Relaxed structures: P63/mmc Zr(10-11) on Fm-3m TaN(100)

3 cells of Zr(10-11) on 6 of TaN(100), with [2-1-1-3] along [011]; the film is strained by +3.7% and −1.9% in the plane and −0.8% along its normal. The learned potential PET-MAD placed the film on the substrate, for up to three pairs of terminations. DFT then relaxed up to 6 Å on each side of the interface, with the rest of the substrate held and the rest of the film rigid, and the same atoms of each slab alone.

The interface (N36Ta36Zr30), relaxed in r2SCAN+rVV10:
102
Lattice="-6.2063 0 0 -3.1032 -9.3095 0 0 0 38.4" pbc="T T F"
N -6.484 -6.307 7.451
N -3.381 -6.307 7.451
N -6.484 -3.204 7.451
N -3.381 -3.204 7.451
N -3.381 -0.101 7.451
N -0.277 -0.101 7.451
Ta -8.037 -7.862 7.812
Ta -4.934 -7.862 7.812
Ta -4.934 -4.759 7.812
Ta -1.831 -4.759 7.812
Ta -4.934 -1.655 7.812
Ta -1.831 -1.655 7.812
Ta -6.444 -6.285 9.738
Ta -3.341 -6.285 9.738
Ta -6.444 -3.182 9.738
Ta -3.341 -3.182 9.738
Ta -3.341 -0.079 9.738
Ta -0.238 -0.079 9.738
N -7.995 -7.833 9.989
N -4.892 -7.833 9.989
N -4.892 -4.73 9.989
N -1.789 -4.73 9.989
N -4.892 -1.627 9.989
N -1.789 -1.627 9.989
N -6.507 -6.299 11.992
N -3.404 -6.299 11.992
N -6.507 -3.196 11.992
N -3.404 -3.196 11.992
N -3.404 -0.093 11.992
N -0.301 -0.093 11.992
Ta -8.05 -7.848 12.204
Ta -4.947 -7.848 12.204
Ta -4.947 -4.745 12.204
Ta -1.844 -4.745 12.204
Ta -4.947 -1.641 12.204
Ta -1.844 -1.641 12.204
Ta -6.247 -6.237 14.203
Ta -3.459 -6.246 14.221
Ta -6.566 -3.147 14.216
Ta -3.14 -3.136 14.2
Ta -3.461 -0.048 14.223
Ta -0.038 -0.038 14.202
N -4.855 -7.965 14.371
N -7.949 -7.63 14.375
N -1.756 -4.852 14.403
N -4.843 -4.521 14.37
N -4.858 -1.76 14.381
N -1.741 -1.428 14.391
N -3.321 -9.243 16.417
N -3.333 -6.406 16.43
N -6.398 -6.14 16.415
N -6.421 -3.296 16.436
N -3.321 -3.05 16.439
N -3.339 -0.199 16.432
Ta -7.864 -7.812 16.535
Ta -5.007 -7.836 16.528
Ta -4.75 -4.723 16.523
Ta -5.007 -1.616 16.542
Ta -1.877 -4.738 16.587
Ta -1.663 -1.614 16.56
Ta -6.391 -9.292 18.64
Ta -6.475 -6.339 18.622
Ta -3.32 -6.174 18.641
Ta -3.249 -3.23 18.646
Ta -6.456 -3.09 18.643
Ta -0.172 -0.142 18.637
N -8.068 -7.833 18.705
N -4.78 -7.793 18.658
N -4.957 -4.699 18.659
N -4.757 -1.635 18.675
N -1.83 -1.585 18.746
N -1.676 -4.72 18.785
Zr -8.002 -7.895 20.938
Zr -4.884 -7.752 20.858
Zr -5.011 -4.69 20.879
Zr -4.707 -1.637 20.897
Zr -1.892 -4.75 21.017
Zr -1.568 -1.563 20.988
Zr -3.241 -2.85 23.317
Zr -5.61 -9.095 23.414
Zr -3.986 -5.898 23.355
Zr -6.367 -3.465 23.627
Zr -7.15 -6.506 23.651
Zr -5.586 -0.375 23.656
Zr -3.525 -7.727 25.704
Zr -2.49 -4.624 25.704
Zr -1.456 -1.521 25.704
Zr -6.649 -8.524 26.128
Zr -5.615 -5.421 26.128
Zr -4.58 -2.318 26.128
Zr -7.94 -6.556 28.124
Zr -6.906 -3.453 28.124
Zr -5.871 -0.35 28.124
Zr -4.78 -7.214 28.627
Zr -3.746 -4.111 28.627
Zr -2.711 -1.007 28.627
Zr -7.31 -8.392 30.465
Zr -6.276 -5.289 30.465
Zr -5.241 -2.186 30.465
Zr -4.102 -9.08 30.875
Zr -3.068 -5.977 30.875
Zr -2.034 -2.874 30.875

The strained slab of P63/mmc Zr(10-11) alone (Zr30), relaxed in r2SCAN+rVV10:
30
Lattice="-6.2063 0 0 -3.1032 -9.3095 0 0 0 23.04" pbc="T T F"
Zr -6.144 -7.076 6.535
Zr -5.111 -3.972 6.535
Zr -4.076 -0.869 6.535
Zr -2.96 -7.785 6.961
Zr -1.926 -4.682 6.961
Zr -0.892 -1.579 6.961
Zr -5.476 -9.005 8.825
Zr -4.442 -5.902 8.825
Zr -3.408 -2.799 8.825
Zr -7.498 -6.582 9.297
Zr -6.464 -3.478 9.297
Zr -5.43 -0.375 9.297
Zr -3.57 -7.722 11.309
Zr -2.536 -4.619 11.309
Zr -1.502 -1.516 11.309
Zr -6.695 -8.519 11.732
Zr -5.66 -5.416 11.732
Zr -4.626 -2.313 11.732
Zr -7.986 -6.551 13.728
Zr -6.951 -3.448 13.728
Zr -5.917 -0.345 13.728
Zr -4.826 -7.208 14.231
Zr -3.791 -4.105 14.231
Zr -2.757 -1.002 14.231
Zr -7.356 -8.387 16.069
Zr -6.321 -5.284 16.069
Zr -5.287 -2.18 16.069
Zr -4.148 -9.075 16.479
Zr -3.114 -5.972 16.479
Zr -2.079 -2.869 16.479
